Relaxed structures: Fm-3m Al(100) on R-3m Ca2PI(10-14)

10 cells of Al(100) on 2 of Ca2PI(10-14), with [021] along [1-210]; the film is strained by −0.1% and −3.6% in the plane and +2.2% along its normal. The learned potential PET-MAD placed the film on the substrate, for up to three pairs of terminations. DFT then relaxed up to 6 Å on each side of the interface, with the rest of the substrate held and the rest of the film rigid, and the same atoms of each slab alone.

The interface (Al60Ca24I12P12), relaxed in r2SCAN+rVV10:
108
Lattice="8.578 0 0 0 8.8878 0 0 0 43.2" pbc="T T F"
I 2.144 3.005 7.165
I 6.433 3.005 7.165
Ca 0 5.642 7.212
Ca 4.289 5.642 7.212
P 2.145 7.388 7.3
P 6.434 7.388 7.3
Ca 0 0.368 7.522
Ca 4.29 0.368 7.522
Ca 2.144 7.644 10.124
Ca 6.433 7.644 10.124
P 0 0.621 10.354
P 4.289 0.621 10.354
I 4.288 5.045 10.384
I 8.577 5.045 10.384
Ca 2.145 2.474 10.559
Ca 6.434 2.474 10.559
Ca 0 0.82 13.177
Ca 4.289 0.82 13.177
P 2.145 2.679 13.421
P 6.434 2.679 13.421
I 2.145 7.122 13.421
I 6.434 7.122 13.421
Ca 0 4.537 13.666
Ca 4.289 4.537 13.666
Ca 2.145 2.89 16.262
Ca 6.434 2.89 16.262
I 0 0.304 16.506
I 4.289 0.304 16.506
P 0 4.748 16.506
P 4.289 4.748 16.506
Ca 2.145 6.607 16.75
Ca 6.434 6.607 16.75
Ca 4.296 4.957 19.321
Ca 8.567 4.953 19.319
I 2.152 2.326 19.538
I 6.425 2.313 19.569
P 2.135 6.82 19.584
P 6.439 6.829 19.618
Ca 4.287 8.644 19.768
Ca 8.575 8.675 19.765
I 4.314 4.382 22.42
I 8.564 4.414 22.421
Ca 2.101 6.936 22.444
Ca 6.451 6.983 22.543
P 0.035 0.093 22.579
P 4.254 8.867 22.582
Ca 2.187 1.966 22.838
Ca 6.426 1.857 23.028
Al 0.261 0.343 24.939
Al 3.956 8.399 24.888
Al 8.146 3.188 25.846
Al 4.565 5.618 25.817
Al 5.393 2.699 25.947
Al 2.099 4.347 25.89
Al 7.322 6.114 25.87
Al 1.559 7.05 25.869
Al 6.377 8.853 25.944
Al 2.677 1.657 25.964
Al 8.127 7.94 27.842
Al 4.615 0.818 27.874
Al 7.212 1.692 27.944
Al 3.778 3.512 27.939
Al 6.368 4.398 27.882
Al 0.376 5.259 27.889
Al 5.525 7.08 27.921
Al 1.189 2.594 28
Al 2.963 6.164 27.996
Al 2.077 8.809 27.954
Al 0.367 0.812 29.944
Al 5.521 2.581 29.945
Al 7.218 6.185 29.933
Al 3.789 7.947 29.947
Al 2.945 1.724 29.977
Al 8.064 3.518 29.954
Al 2.072 4.385 29.97
Al 4.67 5.256 29.955
Al 1.207 7.036 29.969
Al 6.37 8.821 29.958
Al 4.651 0.827 31.95
Al 7.225 1.716 31.95
Al 1.22 2.604 31.95
Al 3.793 3.493 31.95
Al 6.367 4.382 31.95
Al 0.362 5.271 31.95
Al 2.936 6.16 31.95
Al 5.509 7.048 31.95
Al 8.082 7.937 31.95
Al 2.078 8.826 31.95
Al 0.359 0.826 33.997
Al 2.932 1.715 33.997
Al 5.506 2.604 33.997
Al 8.079 3.493 33.997
Al 2.075 4.381 33.997
Al 4.648 5.27 33.997
Al 7.221 6.159 33.997
Al 1.217 7.048 33.997
Al 3.79 7.936 33.997
Al 6.364 8.825 33.997
Al 4.649 0.825 36.054
Al 7.222 1.714 36.054
Al 1.218 2.603 36.054
Al 3.791 3.492 36.054
Al 6.364 4.38 36.054
Al 0.36 5.269 36.054
Al 2.933 6.158 36.054
Al 5.507 7.047 36.054
Al 8.08 7.936 36.054
Al 2.075 8.824 36.054

The strained slab of Fm-3m Al(100) alone (Al60), relaxed in r2SCAN+rVV10:
60
Lattice="8.578 0 0 0 8.8878 0 0 0 24" pbc="T T F"
Al 0.365 0.828 6.963
Al 2.939 1.716 6.963
Al 5.512 2.605 6.963
Al 8.085 3.494 6.963
Al 2.081 4.383 6.963
Al 4.654 5.271 6.963
Al 7.228 6.16 6.963
Al 1.223 7.049 6.963
Al 3.796 7.938 6.963
Al 6.37 8.826 6.963
Al 4.654 0.828 8.999
Al 7.228 1.716 8.999
Al 1.223 2.605 8.999
Al 3.796 3.494 8.999
Al 6.37 4.383 8.999
Al 0.365 5.271 8.999
Al 2.939 6.16 8.999
Al 5.512 7.049 8.999
Al 8.085 7.938 8.999
Al 2.081 8.827 8.999
Al 0.365 0.828 11.033
Al 2.939 1.717 11.033
Al 5.512 2.605 11.033
Al 8.086 3.494 11.033
Al 2.081 4.383 11.033
Al 4.654 5.272 11.033
Al 7.228 6.16 11.033
Al 1.223 7.049 11.033
Al 3.797 7.938 11.033
Al 6.37 8.827 11.033
Al 4.655 0.828 13.02
Al 7.228 1.717 13.02
Al 1.223 2.605 13.02
Al 3.797 3.494 13.02
Al 6.37 4.383 13.02
Al 0.366 5.272 13.02
Al 2.939 6.16 13.02
Al 5.513 7.049 13.02
Al 8.086 7.938 13.02
Al 2.081 8.827 13.02
Al 0.362 0.827 15.067
Al 2.936 1.716 15.067
Al 5.509 2.605 15.067
Al 8.083 3.493 15.067
Al 2.078 4.382 15.067
Al 4.652 5.271 15.067
Al 7.225 6.16 15.067
Al 1.22 7.048 15.067
Al 3.794 7.937 15.067
Al 6.367 8.826 15.067
Al 4.652 0.826 17.125
Al 7.226 1.715 17.125
Al 1.221 2.604 17.125
Al 3.795 3.493 17.125
Al 6.368 4.381 17.125
Al 0.363 5.27 17.125
Al 2.937 6.159 17.125
Al 5.51 7.048 17.125
Al 8.084 7.936 17.125
Al 2.079 8.825 17.125
